Relaxed structures from a DFT study of Mg on Si's site at the 90° Shockley partial in Si (Fd-3m)

They can include metastable forms and reference structures, such as a clean host or a free molecule. Learned potentials proposed many of the starting structures, and made any amorphous part.

The defect in the dipole's cell (MgSi575, charge -2), relaxed in r2SCAN:
576
Lattice="18.8602 -18.9094 0.0129 21.0645 18.9094 -0.0214 0 0 15.3992" pbc="T T T"
Si 19.639 -16.153 0.018
Si 21.826 -15.354 0.019
Si 15.069 -13.007 0.014
Si 21.733 -12.999 0.013
Si 17.289 -12.207 0.016
Si 23.916 -12.174 0.011
Si 10.549 -9.875 0.019
Si 17.262 -9.841 0.012
Si 23.887 -9.837 0.007
Si 19.486 -9.054 0.011
Si 19.52 -6.693 0.01
Si 28.301 -5.976 0.014
Si 8.258 -5.886 0.011
Si 15.069 -5.898 0.005
Si 21.748 -5.903 0.007
Si 28.36 -3.657 0.015
Si 34.778 -3.596 -0.004
Si 15.168 -3.531 0.004
Si 21.859 -3.543 0.008
Si 3.677 -2.757 0.021
Si 17.442 -2.757 0.004
Si 24.096 -2.757 -0.001
Si 17.741 -0.407 0.013
Si 1.088 0.395 0.032
Si 19.981 0.396 -0.003
Si 20.264 2.747 0.007
Si 34.007 2.687 0.017
Si 7.343 2.791 0.001
Si 13.746 2.895 0.016
Si 29.346 3.416 0.011
Si 22.517 3.538 0.008
Si 36.213 3.535 0
Si 15.955 3.607 0.006
Si 29.365 5.816 0.02
Si 16.016 5.943 0.008
Si 22.621 5.899 0.005
Si 31.612 6.632 0.004
Si 18.226 6.715 0.002
Si 24.867 6.672 0.008
Si 24.893 9.041 0.004
Si 18.244 9.062 0.004
Si 13.845 9.844 0.023
Si 27.127 9.828 0.015
Si 20.453 9.853 -0.001
Si 20.415 12.209 -0.003
Si 27.1 12.203 0.002
Si 16.002 12.973 -0.01
Si 22.626 12.996 -0.004
Si 22.532 15.356 -0.006
Si 18.086 16.148 -0.011
Si 30.518 -2.89 0.055
Si 3.352 -0.397 0.082
Si 7.633 0.427 0.071
Si 13.81 12.18 0.053
Si 13.349 0.613 0.263
Mg 31.112 -0.488 0.658
Si 11.136 0.617 1.255
Si 11.719 -3.426 1.805
Si 10.58 2.868 1.759
Si 16.32 -16.148 1.941
Si 18.521 -15.348 1.944
Si 18.423 -12.991 1.938
Si 25.026 -12.96 1.922
Si 13.893 -12.265 1.939
Si 20.629 -12.2 1.936
Si 13.892 -9.871 1.93
Si 20.597 -9.844 1.933
Si 27.189 -9.817 1.904
Si 16.13 -9.066 1.939
Si 29.407 -9.084 1.925
Si 9.431 -9.045 1.943
Si 22.804 -9.044 1.933
Si 29.404 -6.764 1.926
Si 16.166 -6.689 1.94
Si 22.834 -6.693 1.932
Si 9.434 -6.641 1.931
Si 18.413 -5.909 1.936
Si 25.047 -5.91 1.922
Si 11.686 -5.826 1.869
Si 25.151 -3.556 1.927
Si 4.831 -3.534 1.949
Si 18.52 -3.545 1.939
Si 20.771 -2.753 1.929
Si 27.369 -2.789 1.937
Si 33.733 -2.831 1.942
Si 14.056 -2.702 1.907
Si 33.414 -0.52 1.851
Si 21.053 -0.401 1.913
Si 27.649 -0.426 1.897
Si 23.33 0.38 1.868
Si 37.705 0.399 1.913
Si 23.633 2.731 1.919
Si 4.078 2.76 1.934
Si 16.969 2.756 1.935
Si 32.727 3.356 1.935
Si 19.195 3.547 1.932
Si 25.93 3.475 1.914
Si 6.229 3.607 1.905
Si 12.714 3.732 1.92
Si 32.72 5.777 1.928
Si 19.298 5.903 1.927
Si 25.996 5.855 1.921
Si 12.736 6.04 1.928
Si 14.95 6.745 1.931
Si 21.523 6.697 1.927
Si 8.344 6.77 1.861
Si 28.266 9.024 1.937
Si 14.95 9.073 1.94
Si 21.553 9.058 1.925
Si 23.779 9.846 1.925
Si 17.148 9.859 1.926
Si 17.105 12.204 1.922
Si 23.752 12.211 1.923
Si 19.3 12.997 1.921
Si 25.976 13.009 1.926
Si 19.198 15.349 1.913
Si 21.388 16.145 1.916
Si 21.078 18.505 1.923
Si 31.585 -5.951 2.013
Si 31.544 -3.615 2.017
Si 7.056 -2.707 1.956
Si 14.53 -0.374 2.007
Si 4.484 0.414 2.001
Si 16.746 0.401 1.959
Si 30.362 2.658 2.031
Si 28.258 6.625 1.961
Si 6.796 -0.34 2.107
Si 29.736 0.43 2.532
Si 11.236 -0.343 3.461
Si 9.471 3.684 3.694
Si 26.091 -9.065 3.836
Si 12.776 -9.033 3.847
Si 26.095 -6.738 3.847
Si 12.792 -6.634 3.824
Si 28.309 -6.027 3.848
Si 24.071 -2.765 3.846
Si 10.658 -2.649 3.753
Si 24.284 -0.412 3.842
Si 36.648 -0.402 3.842
Si 26.505 0.346 3.771
Si 1.104 0.403 3.847
Si 34.393 0.362 3.763
Si 34.007 2.709 3.839
Si 13.687 2.783 3.825
Si 22.527 3.536 3.84
Si 36.221 3.539 3.841
Si 22.63 5.901 3.845
Si 9.453 6.009 3.762
Si 18.208 6.692 3.85
Si 24.879 6.679 3.839
Si 11.645 6.776 3.85
Si 18.233 9.044 3.846
Si 24.909 9.056 3.843
Si 20.443 9.841 3.849
Si 20.407 12.198 3.845
Si 27.143 12.252 3.845
Si 22.616 12.987 3.845
Si 22.514 15.344 3.84
Si 18.099 16.146 3.845
Si 19.647 -16.147 3.869
Si 21.833 -15.344 3.87
Si 15.071 -13.008 3.86
Si 21.736 -12.993 3.861
Si 17.292 -12.212 3.862
Si 23.927 -12.194 3.856
Si 10.549 -9.875 3.864
Si 23.892 -9.851 3.854
Si 17.264 -9.848 3.859
Si 19.487 -9.061 3.858
Si 19.519 -6.702 3.856
Si 15.053 -5.871 3.863
Si 21.741 -5.908 3.855
Si 8.321 -5.806 3.863
Si 28.332 -3.718 3.856
Si 21.847 -3.553 3.851
Si 34.802 -3.612 3.867
Si 15.127 -3.494 3.868
Si 8.31 -3.39 3.854
Si 3.651 -2.765 3.864
Si 17.42 -2.744 3.864
Si 3.336 -0.404 3.869
Si 17.722 -0.395 3.918
Si 13.432 0.425 3.899
Si 19.991 0.395 3.868
Si 20.274 2.747 3.852
Si 27.004 2.678 3.872
Si 7.298 2.892 3.856
Si 15.903 3.555 3.855
Si 29.353 5.837 3.932
Si 15.993 5.908 3.855
Si 31.609 6.633 3.855
Si 11.64 9.095 3.854
Si 13.855 9.827 3.871
Si 27.149 9.86 3.852
Si 13.831 12.151 3.889
Si 16.015 12.96 3.865
Si 30.456 -2.824 3.994
Si 29.324 3.439 3.967
Si 7.71 0.602 4.122
Si 29.859 -0.6 4.618
Si 9.912 0.608 5.123
Si 27.647 -0.617 5.563
Si 10.449 2.852 5.626
Si 11.709 -3.436 5.738
Si 33.436 -0.423 5.73
Si 37.759 0.403 5.746
Si 8.359 6.751 5.712
Si 16.311 -16.154 5.794
Si 18.515 -15.356 5.797
Si 18.417 -12.997 5.791
Si 25.026 -12.944 5.794
Si 13.941 -12.208 5.785
Si 20.624 -12.208 5.789
Si 20.588 -9.854 5.785
Si 13.914 -9.833 5.771
Si 27.197 -9.826 5.756
Si 22.794 -9.062 5.778
Si 29.402 -9.059 5.789
Si 9.427 -9.05 5.789
Si 16.149 -9.049 5.782
Si 16.179 -6.682 5.778
Si 22.814 -6.717 5.78
Si 29.398 -6.736 5.793
Si 9.432 -6.649 5.786
Si 31.602 -5.988 5.827
Si 18.422 -5.906 5.78
Si 25.023 -5.948 5.773
Si 11.679 -5.834 5.763
Si 25.08 -3.615 5.778
Si 4.816 -3.549 5.779
Si 18.529 -3.548 5.778
Si 27.285 -2.903 5.766
Si 20.777 -2.752 5.777
Si 33.704 -2.791 5.778
Si 7.027 -2.71 5.77
Si 14.017 -2.697 5.817
Si 21.046 -0.4 5.792
Si 4.324 0.407 5.821
Si 16.588 0.405 5.843
Si 23.275 0.403 5.773
Si 16.956 2.747 5.78
Si 4.083 2.772 5.782
Si 23.596 2.751 5.78
Si 19.19 3.539 5.774
Si 25.873 3.519 5.763
Si 32.867 3.509 5.789
Si 6.239 3.63 5.799
Si 12.662 3.585 5.752
Si 12.706 5.93 5.759
Si 19.295 5.899 5.774
Si 25.97 5.889 5.776
Si 32.784 5.881 5.778
Si 14.918 6.698 5.781
Si 21.524 6.687 5.77
Si 28.219 6.681 5.812
Si 14.936 9.037 5.791
Si 21.553 9.049 5.77
Si 28.25 9.06 5.792
Si 17.144 9.818 5.777
Si 23.779 9.833 5.769
Si 17.117 12.159 5.771
Si 23.747 12.199 5.766
Si 19.304 12.987 5.772
Si 25.968 12.997 5.767
Si 19.213 15.344 5.765
Si 21.403 16.145 5.771
Si 21.143 18.514 5.769
Si 31.569 -3.662 5.862
Si 6.532 -0.374 5.881
Si 14.266 -0.335 5.945
Si 30.639 2.685 5.875
Si 31.246 0.38 6.193
Si 9.818 -0.373 7.307
Si 26.713 0.333 7.54
Si 10.408 -2.682 7.596
Si 24.411 -0.405 7.645
Si 34.517 0.361 7.632
Si 9.468 3.676 7.585
Si 9.444 5.999 7.638
Si 19.651 -16.149 7.722
Si 21.837 -15.347 7.72
Si 15.071 -13 7.716
Si 21.743 -12.99 7.713
Si 17.293 -12.205 7.717
Si 23.927 -12.16 7.711
Si 10.546 -9.868 7.717
Si 17.261 -9.839 7.712
Si 23.901 -9.819 7.706
Si 12.782 -9.055 7.698
Si 19.486 -9.054 7.71
Si 26.108 -9.036 7.682
Si 12.811 -6.669 7.675
Si 19.517 -6.693 7.71
Si 26.129 -6.697 7.696
Si 8.257 -5.883 7.709
Si 15.067 -5.898 7.705
Si 21.743 -5.903 7.706
Si 28.343 -5.929 7.716
Si 28.386 -3.583 7.722
Si 34.803 -3.628 7.683
Si 8.185 -3.51 7.698
Si 15.166 -3.531 7.704
Si 21.846 -3.544 7.707
Si 3.68 -2.758 7.722
Si 17.438 -2.757 7.704
Si 24.077 -2.754 7.698
Si 17.731 -0.406 7.715
Si 36.735 -0.409 7.675
Si 1.119 0.401 7.745
Si 19.966 0.398 7.699
Si 20.256 2.748 7.706
Si 27.012 2.691 7.658
Si 34.017 2.7 7.72
Si 7.344 2.79 7.7
Si 13.747 2.893 7.714
Si 29.328 3.431 7.727
Si 22.506 3.542 7.704
Si 36.228 3.544 7.709
Si 15.957 3.601 7.704
Si 29.354 5.832 7.715
Si 16.019 5.935 7.703
Si 22.614 5.902 7.703
Si 31.606 6.64 7.7
Si 11.649 6.742 7.679
Si 18.228 6.71 7.702
Si 24.86 6.676 7.703
Si 24.889 9.045 7.701
Si 11.645 9.064 7.684
Si 18.247 9.056 7.704
Si 13.85 9.829 7.715
Si 20.456 9.848 7.698
Si 27.12 9.844 7.712
Si 13.823 12.163 7.741
Si 20.42 12.204 7.696
Si 27.096 12.215 7.701
Si 16.019 12.946 7.687
Si 22.63 12.993 7.696
Si 22.536 15.351 7.695
Si 18.103 16.134 7.69
Si 30.605 -2.849 7.835
Si 3.373 -0.396 7.789
Si 7.635 0.427 7.77
Si 13.35 0.611 7.962
Si 31.151 -0.605 8.363
Si 11.137 0.615 8.954
Si 33.346 -0.603 9.401
Si 11.719 -3.424 9.506
Si 10.581 2.866 9.458
Si 16.331 -16.149 9.644
Si 18.529 -15.347 9.645
Si 18.425 -12.99 9.638
Si 25.028 -12.96 9.621
Si 13.894 -12.26 9.639
Si 20.632 -12.199 9.636
Si 13.89 -9.867 9.63
Si 20.598 -9.843 9.632
Si 27.188 -9.82 9.603
Si 16.13 -9.066 9.639
Si 29.406 -9.096 9.621
Si 9.429 -9.04 9.643
Si 22.805 -9.043 9.632
Si 29.4 -6.777 9.626
Si 16.164 -6.689 9.64
Si 22.833 -6.692 9.629
Si 9.434 -6.637 9.63
Si 18.409 -5.909 9.636
Si 25.047 -5.91 9.621
Si 11.685 -5.823 9.569
Si 25.135 -3.558 9.622
Si 18.513 -3.545 9.64
Si 33.748 -2.898 9.633
Si 20.762 -2.753 9.63
Si 27.351 -2.788 9.647
Si 14.056 -2.701 9.609
Si 21.033 -0.4 9.619
Si 27.576 -0.429 9.56
Si 23.299 0.39 9.574
Si 37.729 0.401 9.619
Si 23.615 2.74 9.617
Si 4.084 2.76 9.635
Si 16.967 2.756 9.637
Si 32.729 3.374 9.635
Si 19.193 3.546 9.635
Si 25.91 3.489 9.61
Si 6.233 3.608 9.604
Si 12.715 3.729 9.619
Si 32.717 5.792 9.623
Si 19.297 5.902 9.63
Si 25.986 5.868 9.618
Si 12.738 6.036 9.626
Si 28.243 6.649 9.646
Si 14.954 6.733 9.626
Si 21.521 6.697 9.629
Si 8.345 6.767 9.559
Si 28.26 9.042 9.629
Si 14.957 9.058 9.631
Si 21.553 9.057 9.628
Si 23.779 9.845 9.626
Si 17.152 9.851 9.627
Si 17.112 12.196 9.628
Si 23.753 12.21 9.625
Si 19.307 12.989 9.621
Si 25.976 13.012 9.629
Si 19.206 15.339 9.618
Si 21.394 16.141 9.617
Si 21.098 18.503 9.625
Si 31.595 -6.014 9.706
Si 4.833 -3.533 9.652
Si 7.059 -2.707 9.657
Si 14.529 -0.373 9.711
Si 4.498 0.415 9.707
Si 16.745 0.402 9.665
Si 30.369 2.643 9.711
Si 31.572 -3.69 9.769
Si 6.805 -0.339 9.809
Si 29.769 0.332 9.969
Si 11.234 -0.342 11.163
Si 34.286 0.328 11.412
Si 9.472 3.681 11.394
Si 26.089 -9.07 11.535
Si 12.775 -9.033 11.547
Si 26.092 -6.742 11.545
Si 12.791 -6.633 11.524
Si 28.306 -6.038 11.546
Si 21.846 -3.55 11.548
Si 24.07 -2.76 11.544
Si 10.658 -2.649 11.454
Si 24.295 -0.403 11.526
Si 36.591 -0.414 11.486
Si 1.113 0.404 11.549
Si 26.517 0.361 11.48
Si 33.988 2.694 11.533
Si 13.687 2.784 11.527
Si 22.525 3.538 11.547
Si 36.21 3.527 11.535
Si 22.629 5.903 11.549
Si 9.452 6.005 11.461
Si 24.877 6.681 11.544
Si 11.644 6.771 11.547
Si 24.909 9.058 11.546
Si 27.144 12.252 11.548
Si 22.616 12.985 11.547
Si 22.516 15.342 11.543
Si 18.1 16.144 11.542
Si 19.652 -16.148 11.569
Si 21.836 -15.344 11.569
Si 15.065 -13.015 11.558
Si 21.736 -12.994 11.561
Si 17.287 -12.217 11.56
Si 23.927 -12.196 11.555
Si 10.547 -9.874 11.562
Si 17.262 -9.851 11.558
Si 23.89 -9.853 11.553
Si 19.486 -9.062 11.556
Si 19.519 -6.702 11.555
Si 15.053 -5.871 11.564
Si 21.742 -5.906 11.553
Si 8.321 -5.806 11.565
Si 28.33 -3.73 11.552
Si 34.8 -3.602 11.598
Si 15.127 -3.494 11.57
Si 8.31 -3.391 11.555
Si 3.653 -2.766 11.566
Si 17.42 -2.744 11.567
Si 3.343 -0.405 11.569
Si 17.722 -0.394 11.625
Si 13.43 0.426 11.601
Si 19.993 0.395 11.58
Si 20.273 2.748 11.556
Si 26.984 2.698 11.567
Si 7.299 2.89 11.556
Si 29.309 3.467 11.638
Si 15.903 3.556 11.557
Si 29.343 5.847 11.594
Si 15.993 5.909 11.558
Si 31.608 6.633 11.556
Si 18.208 6.692 11.553
Si 18.233 9.044 11.552
Si 11.639 9.089 11.552
Si 13.862 9.801 11.561
Si 20.443 9.84 11.552
Si 27.149 9.861 11.554
Si 13.844 12.116 11.587
Si 20.407 12.197 11.55
Si 16.013 12.963 11.563
Si 30.47 -2.875 11.701
Si 7.711 0.601 11.825
Si 29.907 -0.612 12.15
Si 9.912 0.609 12.826
Si 27.72 -0.632 13.211
Si 10.449 2.853 13.328
Si 11.709 -3.437 13.439
Si 33.378 -0.403 13.424
Si 37.71 0.395 13.411
Si 8.356 6.744 13.41
Si 21.11 18.512 13.444
Si 16.301 -16.158 13.486
Si 18.507 -15.361 13.49
Si 18.412 -13.002 13.489
Si 25.023 -12.948 13.494
Si 13.943 -12.204 13.483
Si 20.62 -12.212 13.487
Si 20.585 -9.856 13.484
Si 13.918 -9.83 13.47
Si 27.191 -9.834 13.455
Si 9.429 -9.053 13.491
Si 22.792 -9.064 13.477
Si 29.396 -9.069 13.486
Si 16.151 -9.047 13.481
Si 29.391 -6.75 13.494
Si 9.433 -6.651 13.487
Si 16.182 -6.681 13.478
Si 22.813 -6.717 13.478
Si 31.604 -6.027 13.507
Si 18.426 -5.905 13.48
Si 25.022 -5.949 13.47
Si 11.68 -5.834 13.464
Si 4.816 -3.552 13.481
Si 25.087 -3.612 13.468
Si 18.535 -3.547 13.479
Si 27.295 -2.912 13.465
Si 20.785 -2.752 13.479
Si 33.66 -2.776 13.488
Si 7.026 -2.71 13.471
Si 14.017 -2.696 13.518
Si 21.072 -0.402 13.494
Si 4.323 0.406 13.523
Si 16.588 0.407 13.547
Si 23.315 0.397 13.482
Si 23.605 2.749 13.48
Si 30.628 2.723 13.502
Si 4.081 2.77 13.483
Si 16.956 2.75 13.484
Si 19.191 3.54 13.478
Si 25.881 3.52 13.48
Si 32.86 3.511 13.484
Si 6.237 3.627 13.499
Si 12.661 3.587 13.454
Si 12.704 5.932 13.461
Si 19.296 5.9 13.477
Si 25.976 5.888 13.479
Si 32.791 5.88 13.478
Si 14.916 6.702 13.484
Si 21.525 6.688 13.475
Si 28.231 6.663 13.51
Si 14.933 9.042 13.498
Si 21.553 9.049 13.474
Si 28.256 9.048 13.487
Si 17.14 9.828 13.478
Si 23.78 9.832 13.473
Si 17.108 12.171 13.48
Si 23.747 12.198 13.469
Si 19.297 12.993 13.473
Si 25.969 12.994 13.471
Si 19.206 15.35 13.472
Si 21.398 16.147 13.468
Si 31.555 -3.723 13.572
Si 6.531 -0.375 13.583
Si 14.265 -0.334 13.647
Si 31.2 0.459 13.697
Si 9.817 -0.374 15.01
Si 26.814 0.318 15.24
Si 10.408 -2.683 15.296
Si 24.481 -0.416 15.346
Si 9.467 3.678 15.286
Si 9.443 6.001 15.339
Si 12.784 -9.057 15.398
Si 26.089 -9.063 15.382
Si 12.814 -6.671 15.375
Si 26.101 -6.734 15.395
Si 8.184 -3.512 15.398
Si 36.701 -0.397 15.354
Si 34.477 0.348 15.357
Si 27.039 2.68 15.36
Si 11.647 6.747 15.38
Si 11.643 9.07 15.387
